Relaxed structures from a DFT study of these cases:
- pentakis(dimethylamido)tantalum adsorbed on a full inhibitor layer of acetic acid (bound by AcOH → C2H3O2* + ½ H2; 6.7 per nm²) on bare Cu(111)
- the reaction Ta(NMe2)5 → C10H29N5Ta* + H* (by C-H scission; Ta(NMe2)5 = pentakis(dimethylamido)tantalum) at a full inhibitor layer of acetic acid (bound by AcOH → C2H3O2* + ½ H2; 6.7 per nm²) on bare Cu(111)
- the reaction Ta(NMe2)5 → Ta(NMe2)4* + NMe2* (Ta(NMe2)5 = pentakis(dimethylamido)tantalum) at a full inhibitor layer of acetic acid (bound by AcOH → C2H3O2* + ½ H2; 6.7 per nm²) on bare Cu(111)
- pentakis(dimethylamido)tantalum adsorbed on a full inhibitor layer of acetic acid (bound by AcOH → C2H3O2* + ½ H2; 6.7 per nm²), less one molecule per cell, on bare Cu(111)
- the reaction Ta(NMe2)5 → C10H29N5Ta* + H* (by C-H scission; Ta(NMe2)5 = pentakis(dimethylamido)tantalum) at a full inhibitor layer of acetic acid (bound by AcOH → C2H3O2* + ½ H2; 6.7 per nm²), less one molecule per cell, on bare Cu(111)
- the reaction [C2H3O2]* + Ta(NMe2)5 → NMe2* + [C2H3O2]Ta(NMe2)4* (Ta(NMe2)5 = pentakis(dimethylamido)tantalum) at a full inhibitor layer of acetic acid (bound by AcOH → C2H3O2* + ½ H2; 6.7 per nm²), less one molecule per cell, on bare Cu(111)
- the reaction Ta(NMe2)5 → Ta(NMe2)4* + NMe2* (Ta(NMe2)5 = pentakis(dimethylamido)tantalum) at a full inhibitor layer of acetic acid (bound by AcOH → C2H3O2* + ½ H2; 6.7 per nm²), less one molecule per cell, on bare Cu(111)

They can include metastable forms and reference structures, such as a clean host or a free molecule. Learned potentials proposed many of the starting structures, and made any amorphous part.

A slab (C30Cu108H60N5O20Ta), relaxed in r2SCAN+rVV10 with the first 54 atoms held:
224
Lattice="13.0813 0 0 -6.5407 11.3288 0 0 0 32.5" pbc="T T F"
Cu 2.907 0 6
Cu 7.267 0 6
Cu 11.628 0 6
Cu 0.727 1.259 6
Cu 5.087 1.259 6
Cu 9.448 1.259 6
Cu -1.454 2.518 6
Cu 2.907 2.518 6
Cu 7.267 2.518 6
Cu 0.727 3.776 6
Cu 5.087 3.776 6
Cu 9.448 3.776 6
Cu -1.454 5.035 6
Cu 2.907 5.035 6
Cu 7.267 5.035 6
Cu -3.634 6.294 6
Cu 0.727 6.294 6
Cu 5.087 6.294 6
Cu -1.454 7.553 6
Cu 2.907 7.553 6
Cu 7.267 7.553 6
Cu -3.634 8.811 6
Cu 0.727 8.811 6
Cu 5.087 8.811 6
Cu -5.814 10.07 6
Cu -1.453 10.07 6
Cu 2.907 10.07 6
Cu 1.454 0 8.056
Cu 5.814 0 8.056
Cu 10.174 0 8.056
Cu -0.727 1.259 8.056
Cu 3.634 1.259 8.056
Cu 7.994 1.259 8.056
Cu 1.454 2.518 8.056
Cu 5.814 2.518 8.056
Cu 10.174 2.518 8.056
Cu -0.727 3.776 8.056
Cu 3.634 3.776 8.056
Cu 7.994 3.776 8.056
Cu -2.907 5.035 8.056
Cu 1.454 5.035 8.056
Cu 5.814 5.035 8.056
Cu -0.727 6.294 8.056
Cu 3.634 6.294 8.056
Cu 7.994 6.294 8.056
Cu -2.907 7.553 8.056
Cu 1.454 7.553 8.056
Cu 5.814 7.553 8.056
Cu -5.087 8.811 8.056
Cu -0.727 8.811 8.056
Cu 3.634 8.811 8.056
Cu -2.907 10.07 8.056
Cu 1.454 10.07 8.056
Cu 5.814 10.07 8.056
Cu 6.514 1.243 10.07
Cu 10.903 1.242 10.132
Cu 4.343 2.493 10.142
Cu 8.734 2.504 10.08
Cu 2.159 3.736 10.084
Cu 6.542 3.746 10.081
Cu 10.895 3.758 10.143
Cu -0.02 5.001 10.12
Cu 4.362 5.015 10.077
Cu 8.692 5.01 10.087
Cu -2.184 6.273 10.071
Cu 2.159 6.288 10.09
Cu 6.518 6.286 10.125
Cu -0.006 7.537 10.054
Cu 4.349 7.54 10.137
Cu 8.693 7.562 10.084
Cu -2.208 8.807 10.128
Cu 2.195 8.801 10.082
Cu -0.025 10.048 10.054
Cu -2.204 11.316 10.126
Cu 2.195 11.313 10.091
Cu 2.168 1.247 10.158
Cu -0.002 2.488 10.165
Cu 6.532 8.797 10.151
Cu -4.383 10.052 10.165
Cu 4.362 10.062 10.152
Cu 6.539 11.312 10.186
Cu 2.898 5.029 12.016
Cu 9.436 6.269 12.009
Cu 0.722 8.812 12.026
Cu 0.707 11.28 12.018
Cu 9.425 1.254 12.123
Cu 7.278 2.438 12.062
Cu 5.12 3.748 12.099
Cu 9.407 3.803 12.146
Cu 7.244 4.984 12.127
Cu 0.709 6.291 12.101
Cu -1.444 7.538 12.065
Cu -1.429 10.041 12.141
Cu 11.585 0.002 12.209
Cu 0.753 1.245 12.246
Cu 5.109 1.243 12.177
Cu 11.617 2.522 12.17
Cu 2.935 2.552 12.194
Cu 0.722 3.791 12.16
Cu -1.517 5.027 12.174
Cu 5.016 6.271 12.164
Cu 2.844 7.52 12.154
Cu 7.268 7.474 12.169
Cu -3.619 8.751 12.197
Cu 5.061 8.78 12.155
Cu 7.252 10.015 12.233
Cu 2.856 10.055 12.161
Cu -3.621 11.294 12.155
O 8.401 1.716 13.845
O 6.159 4.165 13.848
O -0.321 7.147 13.752
O 1.107 4.288 14.039
O -0.886 10.197 14.024
O 2.928 0.009 14.088
O 5.505 1.112 14.117
O 11.566 2.466 14.112
O 3.1 3.253 14.094
O 9.035 3.845 14.122
O 4.873 5.969 14.14
O 7.722 6.946 14.064
O 2.511 7.623 14.093
O -3.437 8.109 14.088
O 5.128 8.759 14.088
O 2.349 9.865 14.063
O 11.377 0.232 14.153
O 1.064 1.246 14.212
O -1.618 5.375 14.159
O 7.126 9.767 14.193
C -0.901 6.315 14.546
C 8.631 2.752 14.568
C 2.159 3.91 14.627
C 5.563 5.031 14.584
C 8.763 7.39 14.635
C -0.888 11.304 14.639
C 2.05 0.651 14.722
C 11.499 1.359 14.706
C 2.435 8.748 14.652
C 6.111 9.232 14.713
C 8.349 2.593 16.03
H 2.637 5.384 16.037
H 9.419 5.971 16.034
C -0.664 6.554 16.004
H 7.265 2.562 16.147
C 2.31 4.339 16.058
C 5.73 4.88 16.067
C 8.982 6.974 16.063
C -0.643 11.225 16.122
C 2.251 0.723 16.212
C 11.568 1.369 16.21
H 0.412 6.522 16.179
H -1.009 7.561 16.245
C 2.406 8.774 16.156
C 6.051 9.13 16.212
H 6.79 4.975 16.302
H 0.414 10.989 16.269
H 3.249 1.123 16.399
H 8.74 1.638 16.378
H 5.408 3.881 16.365
H 12.53 0.945 16.5
H 5.745 8.12 16.491
H 1.367 8.692 16.487
H 2.808 9.718 16.521
H -1.233 10.413 16.547
H 10.789 0.729 16.623
H 5.668 0.837 16.617
H 11.483 2.382 16.599
H 8.764 3.416 16.609
H 3.053 3.744 16.581
H 1.348 4.292 16.566
H 5.158 5.636 16.601
H -1.172 5.814 16.619
H 8.033 6.922 16.595
H -3.414 7.651 16.567
H 2.97 7.934 16.56
H 5.285 9.818 16.573
H -4.323 11.042 16.627
H 1.507 1.354 16.693
H 7.007 9.38 16.668
H 8.955 0.143 18.112
H -0.443 8.54 18.24
H 3.146 5.998 18.284
H 1.605 6.865 18.417
H 0.425 10.034 18.624
H 3.863 10.594 18.642
C 2.301 6.22 18.956
H 5.912 8.945 19.029
C 3.067 11.262 18.977
C -0.181 9.238 19.051
H 1.801 5.259 19.155
H 4.947 7.468 19.193
H 10.061 0.895 19.266
H -1.129 9.673 19.407
H -0.451 6.711 19.747
H 7.184 0.606 19.771
C 5.436 8.265 19.751
N 0.532 8.56 20.108
N 2.33 10.673 20.066
N 2.743 6.847 20.177
H 4.448 5.588 20.335
H 6.248 7.824 20.351
H 5.54 10.807 20.423
C 7.868 0.264 20.564
C -0.242 7.418 20.565
N 4.483 8.97 20.581
Ta 2.459 8.769 20.756
C 3.595 5.95 20.93
H 8.343 1.161 20.988
H -1.214 7.745 20.964
C 5.126 10.127 21.182
H 3.03 5.064 21.254
H 0.722 11.128 21.344
H 0.285 6.875 21.351
H 3.994 6.44 21.82
H 5.963 9.814 21.823
H 4.422 10.693 21.793
N 2.216 8.803 22.725
H 0.149 9.186 22.673
H 4.232 8.426 23.19
C 0.95 9.045 23.396
C 3.281 8.598 23.691
H 0.684 8.199 24.046
H 1.007 9.94 24.031
H 3.066 7.733 24.334
H 3.39 9.474 24.345

A slab (C30Cu108H60N5O20Ta), relaxed in r2SCAN+rVV10 with the first 54 atoms held:
224
Lattice="13.0813 0 0 -6.5407 11.3288 0 0 0 32.5" pbc="T T F"
Cu 2.907 0 6
Cu 7.267 0 6
Cu 11.628 0 6
Cu 0.727 1.259 6
Cu 5.087 1.259 6
Cu 9.448 1.259 6
Cu -1.454 2.518 6
Cu 2.907 2.518 6
Cu 7.267 2.518 6
Cu 0.727 3.776 6
Cu 5.087 3.776 6
Cu 9.448 3.776 6
Cu -1.454 5.035 6
Cu 2.907 5.035 6
Cu 7.267 5.035 6
Cu -3.634 6.294 6
Cu 0.727 6.294 6
Cu 5.087 6.294 6
Cu -1.454 7.553 6
Cu 2.907 7.553 6
Cu 7.267 7.553 6
Cu -3.634 8.811 6
Cu 0.727 8.811 6
Cu 5.087 8.811 6
Cu -5.814 10.07 6
Cu -1.453 10.07 6
Cu 2.907 10.07 6
Cu 1.454 0 8.056
Cu 5.814 0 8.056
Cu 10.174 0 8.056
Cu -0.727 1.259 8.056
Cu 3.634 1.259 8.056
Cu 7.994 1.259 8.056
Cu 1.454 2.518 8.056
Cu 5.814 2.518 8.056
Cu 10.174 2.518 8.056
Cu -0.727 3.776 8.056
Cu 3.634 3.776 8.056
Cu 7.994 3.776 8.056
Cu -2.907 5.035 8.056
Cu 1.454 5.035 8.056
Cu 5.814 5.035 8.056
Cu -0.727 6.294 8.056
Cu 3.634 6.294 8.056
Cu 7.994 6.294 8.056
Cu -2.907 7.553 8.056
Cu 1.454 7.553 8.056
Cu 5.814 7.553 8.056
Cu -5.087 8.811 8.056
Cu -0.727 8.811 8.056
Cu 3.634 8.811 8.056
Cu -2.907 10.07 8.056
Cu 1.454 10.07 8.056
Cu 5.814 10.07 8.056
Cu 6.512 1.244 10.062
Cu 10.904 1.243 10.133
Cu 4.338 2.491 10.136
Cu 8.735 2.506 10.081
Cu 2.155 3.731 10.084
Cu 6.542 3.747 10.074
Cu 10.894 3.759 10.146
Cu -0.02 5.004 10.123
Cu 4.362 5.014 10.073
Cu 8.697 5.009 10.089
Cu -2.178 6.279 10.074
Cu 2.155 6.279 10.084
Cu 6.522 6.285 10.121
Cu 0.002 7.549 10.074
Cu 4.352 7.535 10.129
Cu 8.697 7.56 10.084
Cu -2.207 8.806 10.133
Cu 2.192 8.79 10.08
Cu 6.537 8.795 10.15
Cu -0.024 10.045 10.066
Cu 4.366 10.062 10.137
Cu -2.208 11.311 10.129
Cu 2.193 11.314 10.081
Cu 2.167 1.243 10.158
Cu -0.005 2.49 10.165
Cu -4.384 10.051 10.175
Cu 6.537 11.31 10.187
Cu 2.901 5.015 12.01
Cu 9.442 6.269 12.012
Cu 0.705 11.306 12.009
Cu 9.421 1.249 12.122
Cu 7.276 2.446 12.055
Cu 5.115 3.744 12.084
Cu 7.25 4.983 12.119
Cu 0.71 6.295 12.109
Cu -1.432 7.544 12.079
Cu 2.863 7.484 12.134
Cu 0.744 8.835 12.073
Cu 5.055 8.776 12.142
Cu 2.885 10.05 12.119
Cu 0.741 1.245 12.234
Cu 5.105 1.242 12.161
Cu 2.931 2.544 12.197
Cu 11.614 2.522 12.175
Cu 0.722 3.793 12.167
Cu 9.408 3.798 12.158
Cu -1.514 5.03 12.173
Cu 5.029 6.263 12.16
Cu 7.269 7.473 12.163
Cu -3.62 8.751 12.201
Cu -1.431 10.045 12.151
Cu 7.242 10.013 12.247
Cu -3.631 11.294 12.172
Cu 5.037 11.327 12.214
O 6.176 4.142 13.816
O -0.323 7.143 13.787
O 8.424 1.669 13.861
O 1.948 9.641 13.865
O 1.121 4.299 14.047
O 2.887 0.03 14.113
O 5.499 1.117 14.088
O 11.551 2.454 14.117
O 3.101 3.238 14.102
O 9.023 3.81 14.132
O 4.911 5.955 14.137
O 7.709 6.948 14.059
O 2.535 7.493 14.106
O -3.453 8.114 14.093
O 5.058 8.78 14.074
O -1.015 10.195 14.06
O 11.3 0.226 14.166
O 1.01 1.248 14.193
O -1.626 5.365 14.152
O 7.072 9.754 14.211
C 8.632 2.711 14.578
C 2.172 3.913 14.632
C 5.588 5.002 14.567
C -0.91 6.298 14.56
C 8.746 7.395 14.635
C 2.237 8.612 14.572
C -0.969 11.315 14.642
C 1.986 0.656 14.727
C 11.454 1.353 14.715
C 6.047 9.223 14.714
C 8.343 2.554 16.042
C 5.752 4.819 16.044
H 2.689 5.386 16.037
H 9.428 5.992 16.039
C -0.693 6.503 16.028
H 7.26 2.486 16.149
C 2.337 4.349 16.062
C 8.957 6.979 16.065
C 2.171 8.805 16.056
C -0.756 11.285 16.131
C 2.092 0.69 16.228
C 11.539 1.377 16.219
H 0.379 6.494 16.224
C 5.971 9.086 16.211
H 5.431 3.812 16.315
H 6.812 4.908 16.284
H -1.068 7.493 16.297
H 1.123 8.923 16.341
H 2.693 9.726 16.315
H 0.312 11.143 16.311
H 8.764 1.618 16.404
H 3.137 0.67 16.531
H -0.543 1.037 16.494
H 5.569 8.103 16.457
H 5.475 0.893 16.592
H 1.594 1.568 16.636
H 11.389 2.386 16.599
H 8.723 3.396 16.617
H 3.069 3.736 16.584
H 1.375 4.323 16.572
H 5.18 5.561 16.592
H -1.191 5.731 16.611
H 8.003 6.893 16.582
H -3.468 7.678 16.58
H 2.604 7.958 16.585
H 5.277 9.84 16.59
H -1.293 10.443 16.566
H -4.934 11.123 16.622
H 10.82 0.686 16.659
H 6.944 9.227 16.679
H 4.213 7.058 17.948
H -0.958 8.808 18.287
H 2.708 11.064 18.413
H 2.811 6.133 18.511
H 0.469 9.831 18.523
H 3.749 9.643 18.623
H 0.58 5.007 18.84
C 3.763 6.563 18.823
C -0.415 9.428 19.02
H 4.441 5.739 19.101
H -0.403 6.456 19.11
C 3.283 10.475 19.147
H -1.081 10.268 19.274
H 5.427 8.474 19.537
H 4.074 11.14 19.528
C 0.14 5.658 19.613
N 3.581 7.49 19.914
H 7.641 0.317 20.071
H -0.579 5.039 20.17
N -0.045 8.669 20.188
N 2.429 9.995 20.209
H 2.401 4.489 20.26
H -1.907 7.647 20.265
C 4.86 8.006 20.357
N 1.162 6.2 20.479
Ta 1.829 8.112 20.723
H 5.486 7.197 20.76
C 1.721 11.115 20.809
C -1.221 8.223 20.905
C 1.951 5.118 21.043
H 4.731 8.756 21.139
H 8.972 0.517 21.22
H -1.788 9.083 21.291
H 1.07 10.781 21.618
H 1.322 4.461 21.66
H 2.758 5.503 21.669
H -0.949 7.591 21.751
N 2.004 8.196 22.698
H 3.339 9.82 22.719
H 0.706 6.589 23.092
C 2.859 9.13 23.411
C 1.32 7.312 23.627
H 3.641 8.6 23.972
H 2.277 9.717 24.135
H 2.04 6.759 24.246
H 0.673 7.883 24.307

A slab (C30Cu108H60N5O20Ta), relaxed in r2SCAN+rVV10 with the first 54 atoms held:
224
Lattice="13.0813 0 0 -6.5407 11.3288 0 0 0 32.5" pbc="T T F"
Cu 2.907 0 6
Cu 7.267 0 6
Cu 11.628 0 6
Cu 0.727 1.259 6
Cu 5.087 1.259 6
Cu 9.448 1.259 6
Cu -1.454 2.518 6
Cu 2.907 2.518 6
Cu 7.267 2.518 6
Cu 0.727 3.776 6
Cu 5.087 3.776 6
Cu 9.448 3.776 6
Cu -1.454 5.035 6
Cu 2.907 5.035 6
Cu 7.267 5.035 6
Cu -3.634 6.294 6
Cu 0.727 6.294 6
Cu 5.087 6.294 6
Cu -1.454 7.553 6
Cu 2.907 7.553 6
Cu 7.267 7.553 6
Cu -3.634 8.811 6
Cu 0.727 8.811 6
Cu 5.087 8.811 6
Cu -5.814 10.07 6
Cu -1.453 10.07 6
Cu 2.907 10.07 6
Cu 1.454 0 8.056
Cu 5.814 0 8.056
Cu 10.174 0 8.056
Cu -0.727 1.259 8.056
Cu 3.634 1.259 8.056
Cu 7.994 1.259 8.056
Cu 1.454 2.518 8.056
Cu 5.814 2.518 8.056
Cu 10.174 2.518 8.056
Cu -0.727 3.776 8.056
Cu 3.634 3.776 8.056
Cu 7.994 3.776 8.056
Cu -2.907 5.035 8.056
Cu 1.454 5.035 8.056
Cu 5.814 5.035 8.056
Cu -0.727 6.294 8.056
Cu 3.634 6.294 8.056
Cu 7.994 6.294 8.056
Cu -2.907 7.553 8.056
Cu 1.454 7.553 8.056
Cu 5.814 7.553 8.056
Cu -5.087 8.811 8.056
Cu -0.727 8.811 8.056
Cu 3.634 8.811 8.056
Cu -2.907 10.07 8.056
Cu 1.454 10.07 8.056
Cu 5.814 10.07 8.056
Cu 2.191 1.23 10.086
Cu 6.489 1.249 10.07
Cu -0.016 2.522 10.106
Cu 8.729 2.481 10.095
Cu 2.164 3.739 10.109
Cu 6.54 3.769 10.123
Cu 10.887 3.758 10.144
Cu -0.045 5.031 10.108
Cu 4.356 5.008 10.126
Cu 8.717 4.999 10.095
Cu 2.166 6.241 10.123
Cu -2.211 6.284 10.105
Cu 6.54 6.297 10.118
Cu 0.014 7.539 10.073
Cu 4.346 7.522 10.122
Cu 8.701 7.53 10.106
Cu -2.186 8.803 10.104
Cu 2.196 8.773 10.07
Cu 6.511 8.804 10.111
Cu -4.372 10.038 10.126
Cu -0.008 10.064 10.076
Cu 4.348 10.067 10.102
Cu -6.536 11.327 10.095
Cu -2.195 11.321 10.147
Cu 2.188 11.313 10.099
Cu 10.878 1.241 10.157
Cu 4.362 2.51 10.193
Cu 0.749 8.829 12.04
Cu 7.238 0.02 12.063
Cu 0.738 1.293 12.069
Cu 7.264 2.458 12.092
Cu 9.4 3.667 12.135
Cu 0.656 3.834 12.118
Cu 2.935 4.928 12.144
Cu 7.28 5.024 12.114
Cu 0.689 6.282 12.136
Cu 5.099 6.278 12.124
Cu 9.398 6.262 12.121
Cu 2.867 7.429 12.136
Cu -1.413 7.541 12.059
Cu -3.58 8.735 12.135
Cu 5.002 8.792 12.122
Cu 2.896 10.023 12.097
Cu -1.418 10.054 12.126
Cu 7.241 10.075 12.138
Cu 5.123 11.316 12.133
Cu 2.903 2.457 12.153
Cu 11.618 2.493 12.156
Cu 5.157 3.734 12.229
Cu -1.577 5.025 12.185
Cu 7.232 7.621 12.156
Cu -3.653 11.228 12.152
Cu 9.455 1.149 12.346
Cu 5.06 1.235 12.267
H 7.821 1.208 13.056
O 1.718 1.869 13.834
O 1.715 9.521 13.771
O 8.211 5.641 13.89
O -0.538 7.241 13.866
O 0.66 4.55 13.994
O 6.031 10.895 14.01
O -1.366 2.427 14.097
O 9.066 3.595 14.135
O 2.887 4.595 14.111
O 5.211 6.24 14.052
O 2.432 7.428 14.113
O -3.474 8.302 14.097
O 7.369 8.319 14.057
O 4.659 9.131 14.05
O -1.158 10.123 14.061
O 5.606 4.028 14.17
O -1.912 5.503 14.158
O -4.077 11.119 14.16
O 5.046 1.007 14.282
O 10.017 0.971 14.331
C 2.07 8.548 14.524
C 2.02 0.879 14.581
C 1.749 4.571 14.633
C 8.685 4.689 14.595
C -1.211 6.442 14.595
C 5.372 9.995 14.614
C 5.373 5.163 14.675
C -4.601 8.319 14.654
C -1.391 11.165 14.731
C 10.891 1.761 14.776
C 2.002 8.81 15.995
C 1.865 1.118 16.052
C 1.666 4.606 16.138
C 8.769 4.937 16.072
C -1.133 6.702 16.074
C 5.389 9.97 16.118
H 0.965 1.702 16.235
C 5.254 5.27 16.175
H 9.355 5.839 16.231
C -4.644 8.393 16.16
H 2.347 9.824 16.198
C -1.618 10.92 16.206
C 11.012 1.941 16.274
H -1.604 7.669 16.263
H 0.956 8.745 16.303
H -2.561 10.377 16.284
H 2.727 1.713 16.361
H 7.817 2.154 16.431
H 4.205 5.468 16.398
H -0.087 6.784 16.365
H -4.853 9.429 16.432
H 11.189 2.996 16.485
H 0.688 4.274 16.48
H 7.77 5.123 16.464
H 1.832 5.639 16.458
H 5.83 6.123 16.535
H 7.63 7.775 16.549
H 2.597 8.08 16.54
H 5.386 8.937 16.463
H 4.475 10.454 16.468
H 6.242 10.514 16.516
H 1.861 0.191 16.622
H 11.878 1.381 16.631
H 2.456 3.994 16.57
H 9.231 4.098 16.585
H -3.692 8.104 16.6
H -0.836 10.27 16.606
H 5.561 4.349 16.664
H -1.615 5.917 16.652
H 7.451 0.362 16.789
H 4.863 0.519 16.771
H 10.122 1.583 16.792
C 7.529 1.382 17.14
H 5.023 2.534 17.729
H 7.165 3.747 18.061
H 3.338 2.442 18.247
N 7.247 1.655 18.391
H 3.121 10.75 18.372
H 1.996 8.687 18.54
C 4.368 2.592 18.596
H -2.798 10.576 18.687
C 7.485 3.035 18.822
H -2.386 8.862 18.852
H 8.555 3.18 19.004
H 4.416 3.617 18.996
H 0.335 8.637 19.141
C 1.338 9.003 19.354
C -2.557 9.796 19.408
C 2.712 10.934 19.375
N 1.346 10.45 19.5
H 9.317 0.675 19.576
N 4.717 1.606 19.599
H 6.944 3.242 19.744
Ta 6.347 0.4 19.88
H 2.689 1.191 20.066
H -3.432 9.635 20.054
H 3.371 10.417 20.089
N -1.397 10.166 20.193
H 1.701 8.51 20.269
C 3.621 1.508 20.556
H -1.074 8.191 20.898
H 3.421 2.485 21.021
H 3.852 0.796 21.349
C -1.17 9.221 21.269
N 6.968 1.048 21.644
H 5.722 2.745 21.711
H -0.258 9.463 21.817
H -2.009 9.236 21.979
H 1.8 10.819 21.977
C 6.462 2.231 22.322
C 7.947 0.371 22.48
H 7.281 2.93 22.538
H 8.784 1.041 22.716
H 5.996 1.967 23.281
H 7.497 0.061 23.433

A slab (C30Cu108H60N5O20Ta), relaxed in r2SCAN+rVV10 with the first 54 atoms held:
224
Lattice="13.0813 0 0 -6.5407 11.3288 0 0 0 32.5" pbc="T T F"
Cu 2.907 0 6
Cu 7.267 0 6
Cu 11.628 0 6
Cu 0.727 1.259 6
Cu 5.087 1.259 6
Cu 9.448 1.259 6
Cu -1.454 2.518 6
Cu 2.907 2.518 6
Cu 7.267 2.518 6
Cu 0.727 3.776 6
Cu 5.087 3.776 6
Cu 9.448 3.776 6
Cu -1.454 5.035 6
Cu 2.907 5.035 6
Cu 7.267 5.035 6
Cu -3.634 6.294 6
Cu 0.727 6.294 6
Cu 5.087 6.294 6
Cu -1.454 7.553 6
Cu 2.907 7.553 6
Cu 7.267 7.553 6
Cu -3.634 8.811 6
Cu 0.727 8.811 6
Cu 5.087 8.811 6
Cu -5.814 10.07 6
Cu -1.453 10.07 6
Cu 2.907 10.07 6
Cu 1.454 0 8.056
Cu 5.814 0 8.056
Cu 10.174 0 8.056
Cu -0.727 1.259 8.056
Cu 3.634 1.259 8.056
Cu 7.994 1.259 8.056
Cu 1.454 2.518 8.056
Cu 5.814 2.518 8.056
Cu 10.174 2.518 8.056
Cu -0.727 3.776 8.056
Cu 3.634 3.776 8.056
Cu 7.994 3.776 8.056
Cu -2.907 5.035 8.056
Cu 1.454 5.035 8.056
Cu 5.814 5.035 8.056
Cu -0.727 6.294 8.056
Cu 3.634 6.294 8.056
Cu 7.994 6.294 8.056
Cu -2.907 7.553 8.056
Cu 1.454 7.553 8.056
Cu 5.814 7.553 8.056
Cu -5.087 8.811 8.056
Cu -0.727 8.811 8.056
Cu 3.634 8.811 8.056
Cu -2.907 10.07 8.056
Cu 1.454 10.07 8.056
Cu 5.814 10.07 8.056
Cu 2.195 1.238 10.084
Cu 6.482 1.248 10.069
Cu -0.029 2.519 10.082
Cu 8.728 2.487 10.104
Cu 2.18 3.732 10.115
Cu 6.527 3.764 10.125
Cu -0.046 5.024 10.103
Cu 4.357 5 10.122
Cu 8.72 4.999 10.078
Cu 2.173 6.234 10.106
Cu -2.195 6.284 10.11
Cu 6.54 6.296 10.084
Cu 0.022 7.528 10.093
Cu 4.34 7.53 10.108
Cu 8.709 7.543 10.087
Cu -2.179 8.792 10.107
Cu 2.19 8.783 10.072
Cu 6.497 8.803 10.098
Cu -4.363 10.046 10.125
Cu -0.005 10.064 10.072
Cu 4.336 10.069 10.118
Cu 2.187 11.321 10.106
Cu 6.529 11.293 10.083
Cu 10.877 1.24 10.176
Cu 4.359 2.51 10.246
Cu 10.883 3.758 10.161
Cu -2.198 11.325 10.154
Cu 0.697 1.249 11.996
Cu 7.232 0.027 12.061
Cu 7.244 2.473 12.091
Cu 0.672 3.748 12.078
Cu 2.967 4.929 12.146
Cu 7.265 5.023 12.072
Cu 0.71 6.228 12.134
Cu 5.095 6.281 12.076
Cu 9.413 6.285 12.073
Cu -1.385 7.528 12.098
Cu 2.853 7.451 12.099
Cu 7.223 7.603 12.09
Cu -3.557 8.746 12.138
Cu 0.742 8.834 12.054
Cu 4.978 8.801 12.135
Cu 2.863 10.043 12.123
Cu -1.423 10.058 12.097
Cu 7.246 10.05 12.135
Cu 2.874 2.445 12.216
Cu 11.615 2.492 12.184
Cu 9.385 3.698 12.156
Cu -1.573 5.027 12.205
Cu -3.675 11.271 12.166
Cu 5.114 11.304 12.168
Cu 5.065 1.234 12.313
Cu 5.157 3.747 12.314
Cu 9.438 1.188 12.353
H 7.766 1.226 13.063
O 0.688 4.789 13.807
O 8.158 5.839 13.777
O 7.3 8.658 13.865
O 1.69 9.534 13.891
O 5.228 6.374 13.987
O -0.687 7.354 13.984
O 2.348 7.398 14.032
O -1.234 10.014 14.028
O 2.17 2.172 14.09
O -1.381 2.515 14.146
O 4.541 9.085 14.067
O 5.663 11.015 14.131
O -4.241 11.267 14.115
O 9.026 3.826 14.172
O 2.885 4.773 14.164
O -1.929 5.507 14.173
O -3.577 8.439 14.157
O 5.582 4.18 14.316
O 5.043 0.884 14.355
O 9.879 1.216 14.38
C 1.987 8.479 14.54
C 1.989 1.049 14.629
C 1.712 4.74 14.57
C 8.658 4.953 14.553
C -4.74 8.567 14.591
C 5.374 5.36 14.712
C -1.306 6.483 14.656
C 5.074 10.043 14.677
C -1.505 11.012 14.738
C 10.815 1.933 14.825
H 7.935 0.508 15.381
H 0.281 0.621 15.706
C 1.265 1.024 15.947
H 8.296 2.617 15.858
H 6.628 3.131 16.041
C 1.42 4.684 16.043
C 8.77 5.365 15.99
H 9.227 6.348 16.013
C 1.85 8.543 16.032
H 4.865 2.048 16.072
C -4.979 8.66 16.075
H -3.003 10.399 16.065
C -1.945 10.649 16.145
H 0.415 4.299 16.208
C 5.244 5.667 16.192
C -1.307 6.673 16.155
C 4.924 10.055 16.181
C 7.423 0.379 16.335
C 10.912 2.146 16.322
H 0.785 8.611 16.257
H -5.305 9.677 16.288
H 1.156 2.022 16.361
H 7.775 5.455 16.424
H 1.48 5.699 16.441
H 4.173 5.762 16.391
H 5.697 6.637 16.396
H -1.976 7.508 16.378
H 7.293 7.989 16.361
H 2.338 9.439 16.404
H 4.066 10.693 16.409
H 10.926 3.221 16.507
H 4.082 3.56 16.463
H -0.313 6.947 16.496
H 2.281 7.664 16.507
H -1.42 9.754 16.48
C 7.478 2.696 16.572
H 2.159 4.076 16.557
H 9.367 4.664 16.564
H 4.737 9.05 16.555
H 1.755 0.36 16.661
H 11.855 1.742 16.691
H -1.643 5.78 16.676
H -4.081 8.442 16.65
H 5.79 10.49 16.674
H 0.619 10.715 16.67
H 3.278 2.046 16.835
C 4.252 2.544 16.817
H 5.662 4.897 16.838
H 4.707 0.132 16.862
H 10.085 1.682 16.857
N 7.127 1.377 17.087
H 7.76 3.338 17.405
N 4.838 2.529 18.145
H 2.51 10.561 18.251
H 0.638 9.054 18.474
H 3.153 0.691 18.67
H 4.035 4.382 18.742
H 2.976 2.995 19.047
Ta 6.162 1.343 19.063
C 4.022 3.33 19.054
H 9.064 0.752 19.154
H 6.563 4.332 19.226
C 2.168 11.048 19.174
C 0.276 9.612 19.347
N 0.723 10.992 19.325
H -0.812 9.56 19.357
H -3.368 10.447 19.477
C 3.339 0.197 19.622
H 8.175 4.415 19.955
H 2.659 10.534 20.012
N 4.687 0.458 20.089
H 4.385 3.272 20.084
C 7.157 4.028 20.087
N 7.183 2.577 20.217
H 0.66 9.092 20.238
H 2.592 0.544 20.35
H 6.736 4.497 20.986
H 8.991 2.56 21.299
C 7.965 2.176 21.376
H -1.855 10.107 21.384
C -1.64 11.186 21.393
H 8.01 1.092 21.456
H -0.609 11.317 21.72
H 4.239 0.315 22.141
H 7.529 2.578 22.3
